Relaxed structures from a DFT study of CH3CNH adsorbed on Rh(111)

They can include metastable forms and reference structures, such as a clean host or a free molecule. Learned potentials proposed many of the starting structures, and made any amorphous part.

A slab (C2H4NRh64), relaxed in rev-vdW-DF2 with the first 32 atoms held:
71
Lattice="10.7803 0 0 -5.3901 9.336 0 0 0 25" pbc="T T F"
Rh 0 1.556 6
Rh 2.695 1.556 6
Rh 5.39 1.556 6
Rh 8.085 1.556 6
Rh -1.347 3.89 6
Rh 1.347 3.89 6
Rh 4.043 3.89 6
Rh 6.738 3.89 6
Rh -2.695 6.224 6
Rh 0 6.224 6
Rh 2.695 6.224 6
Rh 5.39 6.224 6
Rh -4.043 8.558 6
Rh -1.348 8.558 6
Rh 1.348 8.558 6
Rh 4.043 8.558 6
Rh 1.347 0.778 8.2
Rh 4.043 0.778 8.2
Rh 6.738 0.778 8.2
Rh 9.433 0.778 8.2
Rh 0 3.112 8.2
Rh 2.695 3.112 8.2
Rh 5.39 3.112 8.2
Rh 8.085 3.112 8.2
Rh -1.347 5.446 8.2
Rh 1.347 5.446 8.2
Rh 4.043 5.446 8.2
Rh 6.738 5.446 8.2
Rh -2.695 7.78 8.2
Rh 0 7.78 8.2
Rh 2.695 7.78 8.2
Rh 5.39 7.78 8.2
Rh 2.683 0 10.367
Rh 8.083 0 10.369
Rh 10.777 0 10.361
Rh 1.328 2.323 10.392
Rh 4.023 2.329 10.362
Rh 6.736 2.328 10.355
Rh 9.432 2.329 10.373
Rh -0.011 4.667 10.366
Rh 2.681 4.672 10.366
Rh 5.378 4.677 10.361
Rh 8.076 4.671 10.367
Rh -1.358 7.005 10.363
Rh 1.342 7.006 10.367
Rh 4.036 7.029 10.399
Rh 6.729 7.009 10.364
Rh -0.01 9.335 10.371
Rh 2.7 1.56 12.529
Rh 5.372 1.555 12.529
Rh 8.022 1.585 12.512
Rh -1.369 3.913 12.534
Rh 1.335 3.893 12.533
Rh 4.029 3.884 12.527
Rh 6.72 3.888 12.524
Rh -2.695 6.214 12.534
Rh -0.006 6.226 12.529
Rh 2.673 6.22 12.535
Rh 5.382 6.175 12.519
Rh -1.36 8.556 12.537
Rh 1.331 8.552 12.535
Rh -0.006 1.59 12.595
Rh -4.014 8.534 12.624
Rh 4.039 8.54 12.662
N 10.262 0.465 14.213
C 5.574 8.64 14.222
H 9.714 0.741 15.038
H 5.95 6.789 15.265
C 5.683 7.832 15.482
H 4.737 7.852 16.049
H -4.298 8.261 16.111

A slab (C2H4NRh64), relaxed in rev-vdW-DF2 with the first 32 atoms held:
71
Lattice="10.7803 0 0 -5.3901 9.336 0 0 0 25" pbc="T T F"
Rh 0 1.556 6
Rh 2.695 1.556 6
Rh 5.39 1.556 6
Rh 8.085 1.556 6
Rh -1.347 3.89 6
Rh 1.347 3.89 6
Rh 4.043 3.89 6
Rh 6.738 3.89 6
Rh -2.695 6.224 6
Rh 0 6.224 6
Rh 2.695 6.224 6
Rh 5.39 6.224 6
Rh -4.043 8.558 6
Rh -1.348 8.558 6
Rh 1.348 8.558 6
Rh 4.043 8.558 6
Rh 1.347 0.778 8.2
Rh 4.043 0.778 8.2
Rh 6.738 0.778 8.2
Rh 9.433 0.778 8.2
Rh 0 3.112 8.2
Rh 2.695 3.112 8.2
Rh 5.39 3.112 8.2
Rh 8.085 3.112 8.2
Rh -1.347 5.446 8.2
Rh 1.347 5.446 8.2
Rh 4.043 5.446 8.2
Rh 6.738 5.446 8.2
Rh -2.695 7.78 8.2
Rh 0 7.78 8.2
Rh 2.695 7.78 8.2
Rh 5.39 7.78 8.2
Rh 2.696 0.005 10.362
Rh 1.346 2.342 10.364
Rh 4.038 2.338 10.371
Rh 6.731 2.334 10.365
Rh 9.424 2.334 10.364
Rh -0.001 4.676 10.364
Rh 2.689 4.679 10.373
Rh 5.381 4.674 10.365
Rh 8.078 4.671 10.364
Rh -1.346 7.005 10.364
Rh 1.347 7.003 10.372
Rh 4.025 7 10.371
Rh 6.727 7.006 10.367
Rh 0.008 9.329 10.392
Rh 2.677 9.327 10.383
Rh 5.375 9.334 10.366
Rh -0.002 1.565 12.53
Rh 2.683 1.564 12.533
Rh 5.375 1.578 12.534
Rh 8.083 1.578 12.53
Rh -1.357 3.89 12.531
Rh 1.336 3.888 12.528
Rh 4.034 3.9 12.534
Rh 6.731 3.898 12.532
Rh -2.708 6.228 12.53
Rh -0.039 6.214 12.523
Rh 5.394 6.228 12.536
Rh -4.047 8.566 12.529
Rh -1.375 8.569 12.53
Rh 4.067 8.578 12.52
Rh 1.334 8.582 12.631
Rh 2.695 6.224 12.671
C 2.277 6.806 14.512
N 1.641 7.935 14.526
H 1.344 8.373 15.407
H 2.174 5.055 15.723
C 2.644 6.049 15.747
H 3.732 5.885 15.77
H 2.332 6.583 16.661
